Relaxed point defects in S3WB (R3m)

Each is one defect in a periodic cell, named by the atoms that it adds and removes. Nearby atoms may have rearranged, and its site needn't be the most stable one. Unless it was free, the lattice is the bulk crystal's, which may come from another functional.

One interstitial S atom (B24S73W24, charge -2), loosely relaxed in r2SCAN+rVV10:
121
Lattice="9.3862 5.4191 0 9.3862 -5.4191 0 4.6931 -0.9032 -19.2808" pbc="T T T"
S 9.379 -3.594 -18.969
S 12.503 -3.611 -18.989
S 4.667 -0.91 -18.964
S 14.09 -0.911 -18.963
S 15.639 1.806 -18.986
S 15.677 -3.631 -18.936
S 7.818 -0.865 -18.934
S 10.939 -0.863 -18.931
S 17.236 -0.929 -18.934
S 20.293 -0.929 -18.933
S 12.468 1.787 -18.936
S 9.381 1.805 -18.761
W 10.94 -4.499 -17.393
W 14.055 -4.512 -17.395
W 6.236 -1.813 -17.395
W 9.378 -1.8 -17.371
W 12.521 -1.814 -17.394
W 15.65 -1.812 -17.376
W 14.088 0.905 -17.394
W 17.205 0.92 -17.392
W 12.498 3.608 -17.375
W 18.766 -1.829 -17.283
W 7.841 0.915 -17.287
W 10.922 0.915 -17.281
S 9.381 -3.615 -15.817
S 12.505 -3.611 -15.814
S 15.601 -3.602 -15.777
S 4.685 -0.899 -15.827
S 7.804 -0.944 -15.778
S 10.955 -0.947 -15.774
S 14.076 -0.902 -15.825
S 17.173 -0.876 -15.776
S 20.359 -0.876 -15.776
S 12.548 1.819 -15.774
S 15.641 1.808 -15.817
S 9.38 1.807 -15.642
S 10.946 -4.513 -12.88
S 14.077 -4.521 -12.879
S 6.252 -1.802 -12.877
S 9.386 -1.807 -12.884
S 12.519 -1.804 -12.877
S 15.643 -1.805 -12.879
S 18.771 -1.811 -12.895
S 7.827 0.906 -12.896
S 10.945 0.906 -12.898
S 14.08 0.897 -12.877
S 17.213 0.906 -12.881
S 12.514 3.615 -12.882
W 12.504 -5.413 -11.305
W 7.819 -2.702 -11.309
W 10.952 -2.701 -11.306
W 14.081 -2.715 -11.305
W 17.215 -2.713 -11.312
W 6.267 0.013 -11.3
W 9.387 0.012 -11.311
W 12.502 0.012 -11.3
W 15.653 0.007 -11.305
W 18.771 -0.004 -11.301
W 10.942 2.709 -11.314
W 14.073 2.706 -11.307
S 10.945 -4.511 -9.729
S 14.075 -4.521 -9.73
S 6.253 -1.804 -9.735
S 9.384 -1.802 -9.736
S 12.518 -1.804 -9.732
S 15.647 -1.806 -9.737
S 18.772 -1.814 -9.727
S 7.829 0.908 -9.723
S 10.942 0.911 -9.724
S 14.081 0.899 -9.733
S 17.212 0.91 -9.731
S 12.51 3.612 -9.738
S 7.825 -2.704 -6.686
S 10.941 -2.709 -6.713
S 14.082 -2.705 -6.701
S 3.121 -0.005 -6.715
S 6.271 -0.005 -6.716
S 9.412 -0.01 -6.723
S 12.516 0.015 -6.714
S 15.65 0.017 -6.715
S 18.756 -0.006 -6.721
S 7.838 2.711 -6.714
S 10.955 2.714 -6.685
S 14.082 2.736 -6.718
B 10.932 -4.528 -5.919
B 6.26 -1.802 -5.88
B 9.395 -1.807 -5.878
B 12.51 -1.802 -5.904
B 15.657 -1.799 -5.906
B 4.696 0.893 -5.907
B 7.851 0.889 -5.924
B 10.958 0.899 -5.88
B 14.083 0.929 -5.919
B 17.209 0.901 -5.88
B 9.387 3.613 -5.88
B 12.52 3.617 -5.878
B 10.935 -4.523 -4.24
B 6.26 -1.802 -4.184
B 9.391 -1.804 -4.183
B 12.508 -1.798 -4.218
B 15.658 -1.797 -4.222
B 4.696 0.892 -4.222
B 7.849 0.894 -4.246
B 10.955 0.904 -4.185
B 14.083 0.925 -4.24
B 17.211 0.904 -4.184
B 9.389 3.617 -4.184
B 12.52 3.617 -4.183
S 12.484 -3.635 -3.456
S 14.082 -0.865 -3.455
S 6.299 1.784 -3.47
S 9.394 -3.62 -3.376
S 4.699 -0.898 -3.361
S 7.829 -0.898 -3.378
S 10.959 -0.907 -3.362
S 17.207 -0.908 -3.363
S 9.387 1.8 -3.379
S 12.526 1.804 -3.378
S 15.641 1.803 -3.377
S 10.953 4.521 -3.377
S 14.119 -2.733 -1.384

One interstitial S atom (B24S73W24, charge +1, atomic moments summing to 0.7 μB), loosely relaxed in r2SCAN+rVV10:
121
Lattice="9.3862 5.4191 0 9.3862 -5.4191 0 4.6931 -0.9032 -19.2808" pbc="T T T"
S 9.382 -3.612 -19.198
S 12.511 -3.611 -19.198
S 15.64 -3.612 -19.198
S 4.689 -0.902 -19.199
S 7.817 -0.902 -19.198
S 10.946 -0.902 -19.199
S 14.076 -0.901 -19.199
S 17.204 -0.902 -19.199
S 20.332 -0.901 -19.199
S 9.381 1.808 -19.199
S 12.511 1.808 -19.199
S 15.639 1.807 -19.198
W 10.946 -4.514 -17.622
W 14.076 -4.514 -17.623
W 6.253 -1.805 -17.623
W 9.382 -1.805 -17.623
W 12.511 -1.803 -17.623
W 15.64 -1.803 -17.623
W 18.767 -1.803 -17.623
W 7.818 0.906 -17.621
W 10.946 0.906 -17.623
W 14.075 0.906 -17.622
W 17.204 0.904 -17.622
W 12.51 3.616 -17.623
S 9.381 -3.612 -16.047
S 12.513 -3.61 -16.049
S 15.639 -3.61 -16.047
S 4.689 -0.902 -16.048
S 7.818 -0.904 -16.049
S 10.947 -0.902 -16.048
S 14.077 -0.903 -16.047
S 17.204 -0.902 -16.045
S 20.331 -0.903 -16.047
S 9.382 1.809 -16.047
S 12.509 1.809 -16.05
S 15.641 1.807 -16.047
S 11.014 -4.481 -13.011
S 14.098 -4.517 -12.96
S 6.25 -1.823 -12.961
S 9.396 -1.822 -12.961
S 12.525 -1.792 -12.959
S 7.822 0.835 -13.013
S 10.934 0.902 -12.96
S 14.017 0.939 -13.011
S 12.508 3.628 -12.959
S 15.639 -1.808 -12.816
S 18.78 -1.809 -12.816
S 17.209 0.909 -12.822
W 12.537 -5.395 -11.374
W 10.981 -2.699 -11.375
W 14.022 -2.745 -11.357
W 7.823 -2.641 -11.36
W 6.267 -0.029 -11.373
W 9.376 -0.027 -11.373
W 12.493 0.025 -11.374
W 11.011 2.674 -11.356
W 14.05 2.72 -11.375
W 15.372 0.16 -11.273
W 19.047 0.159 -11.272
W 7.824 2.39 -11.268
S 17.21 -0.901 -10.679
S 6.224 -1.803 -9.788
S 9.423 -1.802 -9.788
S 12.493 -1.777 -9.789
S 4.711 0.866 -9.787
S 10.934 0.865 -9.787
S 12.54 3.643 -9.788
S 11.119 -4.419 -9.68
S 7.822 0.71 -9.674
S 13.913 1 -9.681
S 15.421 -1.942 -9.644
S 17.21 1.162 -9.645
S 9.613 3.478 -9.643
S 7.825 -2.705 -6.486
S 10.953 -2.708 -6.488
S 14.078 -2.712 -6.486
S 3.133 -0.001 -6.487
S 6.259 -0.001 -6.488
S 9.391 -0.001 -6.488
S 12.517 -0.001 -6.487
S 15.646 0.001 -6.493
S 18.777 0.001 -6.493
S 7.825 2.708 -6.493
S 10.958 2.707 -6.486
S 14.083 2.711 -6.488
B 10.955 -4.518 -5.672
B 6.26 -1.807 -5.668
B 9.391 -1.807 -5.668
B 12.516 -1.809 -5.668
B 15.646 -1.809 -5.675
B 4.696 0.899 -5.669
B 7.825 0.9 -5.672
B 10.955 0.899 -5.669
B 14.082 0.901 -5.672
B 17.212 0.902 -5.674
B 9.391 3.61 -5.675
B 12.521 3.611 -5.668
B 10.953 -4.518 -3.975
B 6.261 -1.808 -3.972
B 9.389 -1.808 -3.972
B 12.517 -1.809 -3.972
B 15.647 -1.809 -3.978
B 4.696 0.901 -3.972
B 7.825 0.902 -3.975
B 10.954 0.901 -3.972
B 14.083 0.901 -3.975
B 17.211 0.901 -3.977
B 9.39 3.61 -3.978
B 12.519 3.61 -3.972
S 9.389 -3.618 -3.16
S 12.517 -3.618 -3.158
S 4.697 -0.907 -3.156
S 7.825 -0.906 -3.158
S 10.954 -0.907 -3.156
S 14.084 -0.908 -3.16
S 17.212 -0.908 -3.163
S 6.261 1.803 -3.16
S 9.389 1.803 -3.16
S 12.519 1.801 -3.158
S 15.648 1.801 -3.16
S 10.953 4.511 -3.16

One interstitial S atom (B24S73W24, charge -1, atomic moments summing to 0.7 μB), loosely relaxed in r2SCAN+rVV10:
121
Lattice="9.3862 5.4191 0 9.3862 -5.4191 0 4.6931 -0.9032 -19.2808" pbc="T T T"
S 12.504 -3.61 -18.963
S 15.637 1.808 -18.962
S 9.379 -3.597 -18.947
S 15.666 -3.623 -18.926
S 4.673 -0.909 -18.948
S 7.819 -0.87 -18.92
S 10.94 -0.868 -18.916
S 14.081 -0.907 -18.946
S 17.225 -0.923 -18.923
S 20.303 -0.922 -18.92
S 12.475 1.793 -18.919
S 9.383 1.806 -18.696
W 10.944 -4.51 -17.373
W 14.064 -4.51 -17.377
W 6.249 -1.807 -17.376
W 9.379 -1.801 -17.353
W 12.509 -1.81 -17.374
W 15.64 -1.807 -17.359
W 14.078 0.909 -17.374
W 17.199 0.909 -17.374
W 12.502 3.613 -17.357
W 18.763 -1.786 -17.267
W 7.799 0.898 -17.271
W 10.96 0.897 -17.261
S 9.378 -3.617 -15.8
S 12.507 -3.611 -15.801
S 15.595 -3.597 -15.756
S 4.69 -0.897 -15.806
S 7.805 -0.943 -15.756
S 10.952 -0.948 -15.75
S 14.069 -0.899 -15.804
S 17.165 -0.874 -15.755
S 20.362 -0.875 -15.754
S 12.55 1.825 -15.75
S 15.638 1.81 -15.802
S 9.377 1.808 -15.677
S 10.948 -4.513 -12.88
S 14.075 -4.519 -12.879
S 6.253 -1.806 -12.879
S 9.385 -1.808 -12.881
S 12.517 -1.807 -12.878
S 15.641 -1.806 -12.879
S 18.771 -1.806 -12.886
S 7.82 0.902 -12.885
S 10.949 0.902 -12.887
S 14.08 0.899 -12.879
S 17.209 0.906 -12.881
S 12.515 3.614 -12.881
W 12.508 -5.417 -11.307
W 7.819 -2.705 -11.31
W 10.951 -2.705 -11.308
W 14.079 -2.714 -11.307
W 17.21 -2.711 -11.311
W 6.258 0.004 -11.305
W 9.385 0.006 -11.311
W 12.511 0.004 -11.305
W 15.649 0.003 -11.307
W 18.771 0.001 -11.305
W 10.946 2.709 -11.313
W 14.075 2.706 -11.308
S 10.947 -4.512 -9.734
S 14.076 -4.519 -9.733
S 6.254 -1.807 -9.737
S 9.385 -1.805 -9.738
S 12.516 -1.805 -9.735
S 15.644 -1.807 -9.737
S 18.773 -1.81 -9.734
S 7.825 0.904 -9.732
S 10.947 0.906 -9.733
S 14.08 0.901 -9.735
S 17.21 0.908 -9.734
S 12.511 3.611 -9.738
S 7.826 -2.705 -6.702
S 10.944 -2.709 -6.726
S 14.082 -2.705 -6.72
S 3.122 -0.004 -6.729
S 6.27 -0.003 -6.728
S 9.411 -0.008 -6.732
S 12.517 0.014 -6.726
S 15.65 0.016 -6.729
S 18.757 -0.007 -6.731
S 7.837 2.71 -6.728
S 10.955 2.714 -6.701
S 14.083 2.736 -6.73
B 10.934 -4.527 -5.932
B 6.262 -1.801 -5.895
B 9.395 -1.807 -5.894
B 12.512 -1.801 -5.921
B 15.656 -1.799 -5.925
B 4.696 0.895 -5.925
B 7.85 0.891 -5.935
B 10.959 0.901 -5.895
B 14.084 0.928 -5.932
B 17.209 0.902 -5.896
B 9.387 3.612 -5.896
B 12.52 3.618 -5.895
B 7.853 0.89 -4.254
B 10.932 -4.527 -4.25
B 6.262 -1.801 -4.2
B 9.394 -1.805 -4.199
B 12.509 -1.799 -4.234
B 15.658 -1.796 -4.239
B 4.695 0.892 -4.24
B 10.958 0.903 -4.2
B 14.084 0.931 -4.25
B 17.21 0.903 -4.2
B 9.388 3.614 -4.2
B 12.52 3.618 -4.199
S 12.485 -3.634 -3.474
S 14.084 -0.864 -3.474
S 6.298 1.785 -3.491
S 9.392 -3.62 -3.389
S 4.699 -0.897 -3.378
S 7.831 -0.9 -3.39
S 10.961 -0.907 -3.377
S 17.207 -0.908 -3.379
S 9.39 1.8 -3.39
S 12.525 1.807 -3.39
S 15.644 1.807 -3.39
S 10.952 4.518 -3.389
S 14.141 -2.74 -1.305

W in place of one B atom (B23S72W25, charge +1, atomic moments summing to 1.7 μB), loosely relaxed in r2SCAN+rVV10:
120
Lattice="9.3862 5.4191 0 9.3862 -5.4191 0 4.6931 -0.9032 -19.2808" pbc="T T T"
S 9.384 -3.61 -19.188
S 12.513 -3.613 -19.193
S 15.642 -3.613 -19.194
S 4.691 -0.911 -19.183
S 7.817 -0.904 -19.188
S 10.942 -0.899 -19.182
S 14.076 -0.903 -19.194
S 17.213 -0.898 -19.182
S 20.337 -0.903 -19.188
S 9.384 1.809 -19.187
S 12.511 1.805 -19.188
S 15.642 1.805 -19.188
W 10.949 -4.516 -17.611
W 14.077 -4.52 -17.614
W 6.256 -1.811 -17.607
W 9.382 -1.806 -17.607
W 12.511 -1.808 -17.614
W 15.642 -1.808 -17.614
W 18.773 -1.806 -17.607
W 7.819 0.902 -17.611
W 10.946 0.904 -17.607
W 14.076 0.9 -17.612
W 17.207 0.905 -17.607
W 12.512 3.608 -17.607
S 9.385 -3.613 -16.03
S 12.514 -3.612 -16.036
S 15.639 -3.613 -16.035
S 4.691 -0.903 -16.031
S 7.818 -0.902 -16.03
S 10.949 -0.904 -16.032
S 14.076 -0.905 -16.035
S 17.204 -0.903 -16.032
S 20.335 -0.902 -16.03
S 9.382 1.807 -16.031
S 12.513 1.805 -16.03
S 15.639 1.804 -16.03
S 10.949 -4.517 -12.91
S 14.079 -4.516 -12.91
S 6.256 -1.807 -12.91
S 9.384 -1.808 -12.91
S 12.514 -1.808 -12.91
S 15.643 -1.807 -12.91
S 18.771 -1.807 -12.91
S 7.822 0.902 -12.91
S 10.948 0.903 -12.91
S 14.077 0.903 -12.91
S 17.205 0.902 -12.911
S 12.514 3.613 -12.91
W 12.516 -5.42 -11.332
W 7.82 -2.715 -11.332
W 10.95 -2.713 -11.332
W 14.078 -2.712 -11.332
W 17.208 -2.713 -11.332
W 6.258 -0.004 -11.332
W 9.386 -0.006 -11.332
W 12.513 -0.004 -11.333
W 15.64 -0.004 -11.332
W 18.771 -0.003 -11.333
W 10.951 2.706 -11.333
W 14.078 2.706 -11.332
S 10.949 -4.517 -9.753
S 14.08 -4.517 -9.752
S 6.256 -1.807 -9.753
S 9.384 -1.808 -9.752
S 12.513 -1.807 -9.753
S 15.643 -1.808 -9.751
S 18.771 -1.807 -9.752
S 7.821 0.902 -9.753
S 10.949 0.902 -9.753
S 14.077 0.902 -9.752
S 17.206 0.901 -9.752
S 12.514 3.613 -9.752
S 7.766 -2.741 -6.54
S 11.007 -2.741 -6.54
S 14.079 -2.703 -6.51
S 3.126 -0.003 -6.509
S 6.249 0.007 -6.499
S 12.525 0.007 -6.5
S 15.648 -0.003 -6.509
S 18.773 -0.011 -6.502
S 9.386 0.066 -6.536
S 7.818 2.706 -6.508
S 10.955 2.706 -6.508
S 14.081 2.716 -6.509
B 9.387 -1.81 -6.076
B 10.946 -4.553 -5.672
B 6.23 -1.784 -5.669
B 12.544 -1.785 -5.67
B 15.644 -1.808 -5.695
B 4.68 0.909 -5.679
B 7.788 0.915 -5.666
B 10.986 0.915 -5.667
B 14.094 0.909 -5.679
B 17.214 0.866 -5.671
B 9.387 3.596 -5.679
B 12.516 3.611 -5.696
B 10.977 -4.587 -3.967
B 6.182 -1.793 -3.964
W 9.384 -1.797 -3.983
B 12.592 -1.794 -3.965
B 15.642 -1.808 -4.004
B 17.184 0.832 -3.967
B 4.676 0.913 -3.982
B 14.096 0.913 -3.982
B 7.769 0.958 -3.961
B 11.003 0.958 -3.962
B 9.387 3.596 -3.982
B 12.518 3.611 -4.004
S 12.514 -3.615 -3.15
S 17.189 -0.956 -3.165
S 4.635 -0.9 -3.165
S 14.138 -0.9 -3.165
S 6.219 1.852 -3.166
S 12.554 1.85 -3.165
S 10.972 4.463 -3.165
S 9.387 1.8 -3.148
S 15.646 1.804 -3.15
S 9.387 -3.873 -3.032
S 7.586 -0.771 -3.024
S 11.187 -0.772 -3.025

W in place of one B atom (B23S72W25, charge -1), loosely relaxed in r2SCAN+rVV10:
120
Lattice="9.3862 5.4191 0 9.3862 -5.4191 0 4.6931 -0.9032 -19.2808" pbc="T T T"
S 12.513 -3.628 -19.212
S 15.644 -3.628 -19.213
S 7.822 -0.919 -19.21
S 10.954 -0.922 -19.211
S 14.077 -0.92 -19.215
S 17.203 -0.92 -19.211
S 20.335 -0.918 -19.207
S 9.385 1.791 -19.204
S 12.512 1.79 -19.205
S 15.641 1.791 -19.207
S 18.774 1.79 -19.209
S 14.078 4.494 -19.202
W 10.95 -4.531 -17.629
W 14.078 -4.532 -17.632
W 6.258 -1.823 -17.628
W 9.387 -1.825 -17.631
W 12.516 -1.827 -17.631
W 15.639 -1.825 -17.632
W 18.767 -1.823 -17.629
W 7.818 0.887 -17.63
W 10.947 0.884 -17.629
W 14.077 0.887 -17.63
W 17.206 0.887 -17.63
W 12.511 3.595 -17.627
S 15.64 -3.629 -16.051
S 4.691 -0.918 -16.05
S 7.822 -0.919 -16.051
S 10.95 -0.921 -16.052
S 14.076 -0.919 -16.052
S 17.202 -0.919 -16.052
S 9.382 1.791 -16.05
S 9.384 -3.629 -16.049
S 12.514 -3.629 -16.05
S 20.331 -0.919 -16.049
S 12.511 1.789 -16.049
S 15.641 1.79 -16.05
S 10.941 -4.528 -12.906
S 14.069 -4.526 -12.907
S 6.247 -1.815 -12.909
S 9.378 -1.821 -12.904
S 12.506 -1.819 -12.906
S 15.635 -1.821 -12.909
S 18.763 -1.821 -12.91
S 7.813 0.889 -12.905
S 10.941 0.889 -12.906
S 14.068 0.892 -12.91
S 17.199 0.891 -12.91
S 12.503 3.602 -12.908
W 12.508 -5.434 -11.33
W 7.809 -2.723 -11.329
W 10.943 -2.726 -11.326
W 14.072 -2.723 -11.33
W 17.2 -2.725 -11.331
W 6.247 -0.012 -11.329
W 9.377 -0.017 -11.327
W 12.506 -0.016 -11.329
W 15.631 -0.015 -11.335
W 18.763 -0.018 -11.331
W 10.94 2.691 -11.331
W 14.068 2.696 -11.333
S 6.243 -1.814 -9.752
S 18.764 -1.824 -9.753
S 17.195 0.89 -9.761
S 10.94 -4.531 -9.749
S 14.067 -4.526 -9.746
S 9.377 -1.821 -9.744
S 12.51 -1.815 -9.748
S 15.637 -1.817 -9.75
S 7.814 0.888 -9.745
S 10.94 0.888 -9.743
S 14.072 0.893 -9.749
S 12.504 3.601 -9.749
S 18.501 -0.124 -6.762
S 7.597 -2.771 -6.736
S 11.26 -2.699 -6.617
S 14.144 -2.699 -6.469
S 6.269 0.029 -6.474
S 12.505 0.07 -6.453
S 7.814 2.697 -6.47
S 14.021 2.728 -6.48
S 10.937 2.755 -6.479
S 3.152 -0.005 -6.384
S 15.51 -0.041 -6.397
S 9.397 -0.059 -6.103
B 17.078 0.845 -5.864
B 6.235 -1.835 -5.745
B 12.601 -1.754 -5.687
B 9.347 3.658 -5.711
B 11.276 -4.29 -5.586
B 15.638 -1.839 -5.627
B 4.744 0.921 -5.64
B 14.016 0.937 -5.625
B 7.796 0.96 -5.615
B 10.965 0.997 -5.613
B 12.508 3.607 -5.629
W 9.425 -3.53 -5.206
B 9.421 -1.356 -4.559
B 6.294 -1.794 -4.05
B 12.546 -1.751 -3.992
B 9.39 3.65 -3.997
B 15.638 -1.816 -3.935
B 4.721 0.93 -3.936
B 14.078 0.945 -3.931
B 17.277 0.858 -3.858
B 7.773 0.972 -3.928
B 11.021 0.996 -3.923
B 12.542 3.614 -3.937
B 10.956 -4.484 -3.767
S 7.903 -0.877 -3.352
S 10.913 -0.851 -3.335
S 4.743 -0.893 -3.168
S 15.674 1.829 -3.179
S 9.395 1.861 -3.153
S 12.565 -3.561 -3.092
S 14.084 -0.868 -3.131
S 17.199 -0.932 -3.14
S 6.244 1.83 -3.077
S 12.557 1.849 -3.069
S 10.988 4.501 -3.137
S 9.39 -3.742 -2.856

W in place of one S atom (B24S71W25, charge +2), relaxed in r2SCAN+rVV10:
120
Lattice="9.3862 5.4191 0 9.3862 -5.4191 0 4.6931 -0.9032 -19.2808" pbc="T T T"
S 9.39 -3.586 -19.092
S 12.514 -3.588 -19.108
S 15.651 -3.583 -19.115
S 4.701 -0.879 -19.114
S 7.823 -0.873 -19.115
S 10.958 -0.873 -19.115
S 14.079 -0.879 -19.114
S 17.212 -0.861 -19.108
S 20.341 -0.861 -19.107
S 9.39 1.84 -19.115
S 12.515 1.836 -19.116
S 15.653 1.831 -19.109
W 10.96 -4.48 -17.515
W 14.087 -4.488 -17.538
W 6.263 -1.78 -17.53
W 9.39 -1.763 -17.546
W 12.517 -1.779 -17.531
W 15.647 -1.775 -17.538
W 18.776 -1.77 -17.536
W 7.829 0.934 -17.534
W 10.951 0.935 -17.534
W 14.078 0.932 -17.539
W 17.206 0.939 -17.515
W 12.519 3.644 -17.538
S 12.535 -3.586 -15.957
S 15.649 -3.583 -15.966
S 4.698 -0.876 -15.962
S 7.834 -0.878 -15.951
S 10.946 -0.878 -15.951
S 14.082 -0.875 -15.962
S 17.209 -0.879 -15.959
S 20.344 -0.88 -15.958
S 9.39 1.842 -15.964
S 12.517 1.836 -15.966
S 15.631 1.833 -15.957
S 9.389 -3.538 -15.924
W 9.384 -2.568 -13.332
S 10.889 -4.5 -13.059
S 17.262 0.92 -13.062
S 14.08 -4.519 -12.986
S 6.296 -1.805 -12.965
S 12.473 -1.804 -12.964
S 15.633 -1.813 -12.987
S 18.769 -1.839 -13.008
S 7.833 0.835 -13.006
S 10.932 0.833 -13.005
S 14.073 0.9 -12.985
S 12.519 3.603 -12.988
W 9.38 -0.145 -11.466
W 12.51 -5.411 -11.418
W 14.065 -2.72 -11.408
W 17.213 -2.737 -11.438
W 6.257 -0.004 -11.408
W 12.508 -0.002 -11.408
W 15.644 0.012 -11.416
W 18.769 -0.029 -11.414
W 10.936 2.681 -11.438
W 14.088 2.7 -11.407
W 7.801 -2.726 -11.325
W 10.965 -2.724 -11.326
S 15.649 -1.819 -9.855
S 18.769 -1.843 -9.859
S 7.856 0.859 -9.87
S 10.907 0.857 -9.871
S 12.501 3.598 -9.856
S 10.937 -4.566 -9.811
S 14.065 -4.524 -9.832
S 6.216 -1.78 -9.784
S 9.383 -1.842 -9.771
S 12.55 -1.779 -9.785
S 14.086 0.896 -9.831
S 17.217 0.853 -9.809
S 7.822 -2.701 -6.514
S 10.952 -2.701 -6.514
S 14.081 -2.7 -6.516
S 3.129 0.01 -6.515
S 6.259 0.01 -6.515
S 9.387 0.009 -6.515
S 12.515 0.01 -6.516
S 15.645 0.009 -6.515
S 18.773 0.009 -6.513
S 7.824 2.718 -6.517
S 10.95 2.718 -6.516
S 14.08 2.719 -6.515
B 10.952 -4.509 -5.697
B 6.257 -1.799 -5.697
B 9.387 -1.8 -5.696
B 12.517 -1.799 -5.697
B 15.646 -1.801 -5.698
B 4.695 0.91 -5.698
B 7.824 0.909 -5.696
B 10.951 0.909 -5.696
B 14.08 0.91 -5.698
B 17.209 0.909 -5.697
B 9.387 3.618 -5.697
B 12.515 3.619 -5.699
B 10.951 -4.509 -3.995
B 6.258 -1.8 -3.996
B 9.387 -1.8 -3.996
B 12.515 -1.799 -3.997
B 15.644 -1.799 -3.997
B 4.693 0.91 -3.997
B 7.822 0.91 -3.996
B 10.951 0.91 -3.996
B 14.08 0.91 -3.997
B 17.209 0.91 -3.995
B 9.386 3.619 -3.996
B 12.515 3.619 -3.997
S 9.387 -3.609 -3.179
S 12.516 -3.609 -3.18
S 4.693 -0.899 -3.179
S 7.822 -0.9 -3.179
S 10.952 -0.899 -3.178
S 14.08 -0.899 -3.179
S 17.209 -0.9 -3.179
S 6.258 1.81 -3.179
S 9.387 1.81 -3.178
S 12.516 1.811 -3.179
S 15.644 1.811 -3.179
S 10.951 4.519 -3.18

W in place of one S atom (B24S71W25, charge -2), loosely relaxed in r2SCAN+rVV10:
120
Lattice="9.3862 5.4191 0 9.3862 -5.4191 0 4.6931 -0.9032 -19.2808" pbc="T T T"
W 10.948 -4.497 -17.783
W 14.073 -4.509 -17.76
W 6.263 -1.802 -17.782
W 9.383 -1.799 -17.809
W 12.505 -1.805 -17.781
W 15.645 -1.801 -17.751
W 18.77 -1.805 -17.759
W 7.823 0.899 -17.783
W 10.944 0.899 -17.784
W 14.081 0.91 -17.76
W 17.207 0.922 -17.784
W 12.51 3.617 -17.751
S 9.385 -3.595 -16.218
S 12.504 -3.604 -16.19
S 15.648 -3.616 -16.186
S 4.698 -0.904 -16.185
S 7.83 -0.907 -16.218
S 10.938 -0.906 -16.218
S 14.069 -0.905 -16.185
S 17.21 -0.885 -16.186
S 20.332 -0.885 -16.186
S 9.385 1.795 -16.196
S 12.506 1.802 -16.186
S 15.652 1.816 -16.191
S 10.95 -4.518 -12.922
S 14.079 -4.517 -12.923
S 6.258 -1.808 -12.923
S 9.385 -1.809 -12.92
S 12.514 -1.809 -12.921
S 15.645 -1.809 -12.92
S 18.772 -1.808 -12.92
S 7.824 0.901 -12.921
S 10.949 0.901 -12.921
S 14.079 0.901 -12.921
S 17.207 0.9 -12.921
S 12.515 3.612 -12.921
W 12.516 -5.417 -11.343
W 7.819 -2.712 -11.341
W 10.95 -2.711 -11.34
W 14.078 -2.709 -11.342
W 17.209 -2.711 -11.341
W 6.259 0 -11.341
W 9.387 0 -11.34
W 12.513 0 -11.339
W 15.641 0 -11.341
W 18.772 0.002 -11.339
W 10.952 2.71 -11.341
W 14.079 2.711 -11.343
S 10.952 -4.52 -9.758
S 14.079 -4.518 -9.759
S 6.257 -1.808 -9.759
S 9.384 -1.81 -9.759
S 12.515 -1.81 -9.759
S 15.643 -1.809 -9.761
S 18.773 -1.809 -9.76
S 7.822 0.901 -9.758
S 10.95 0.903 -9.758
S 14.079 0.903 -9.76
S 17.205 0.9 -9.759
S 12.515 3.612 -9.761
S 10.952 -2.711 -6.403
S 9.382 0.008 -6.401
S 12.521 0.007 -6.4
S 15.64 0.006 -6.4
S 18.779 0.007 -6.403
S 7.823 2.707 -6.402
S 7.791 -2.686 -6.324
S 14.08 -2.744 -6.326
S 3.152 -0.008 -6.273
S 6.237 -0.009 -6.271
S 10.985 2.733 -6.325
S 14.081 2.741 -6.272
B 10.948 -4.513 -5.552
B 9.391 -1.805 -5.575
B 12.515 -1.806 -5.575
B 15.647 -1.806 -5.574
B 7.827 0.905 -5.551
B 10.953 0.903 -5.575
B 14.081 0.902 -5.552
B 17.21 0.901 -5.575
B 9.386 3.614 -5.575
B 6.227 -1.786 -5.389
B 4.694 0.865 -5.389
B 12.549 3.634 -5.39
B 10.928 -4.499 -3.86
B 9.405 -1.786 -3.883
B 12.492 -1.802 -3.884
B 15.668 -1.804 -3.883
B 7.846 0.918 -3.859
B 10.96 0.885 -3.884
B 14.081 0.884 -3.862
B 17.203 0.884 -3.885
B 9.371 3.634 -3.884
B 6.22 -1.78 -3.659
B 4.693 0.847 -3.659
B 12.557 3.643 -3.661
S 9.367 -3.602 -3.085
S 10.953 -0.905 -3.085
S 14.082 -0.927 -3.086
S 17.211 -0.908 -3.085
S 12.501 1.749 -3.053
S 15.664 1.747 -3.053
S 9.409 1.816 -3.084
S 12.469 -3.573 -3.049
S 7.884 -0.889 -3.047
S 6.305 1.844 -3.049
S 10.892 4.532 -3.047
W 4.698 -0.916 -2.29
S 4.689 -2.673 -0.163
S 3.153 -0.008 -0.163
S 6.227 -0.006 -0.16
S 7.815 -2.702 -0.075
S 10.941 -2.699 -0.054
S 14.076 -2.708 -0.067
S 9.392 0.003 -0.051
S 12.509 -0.004 -0.05
S 15.644 -0.003 -0.051
S 18.761 0.004 -0.052
S 7.826 2.719 -0.053
S 10.952 2.718 -0.072
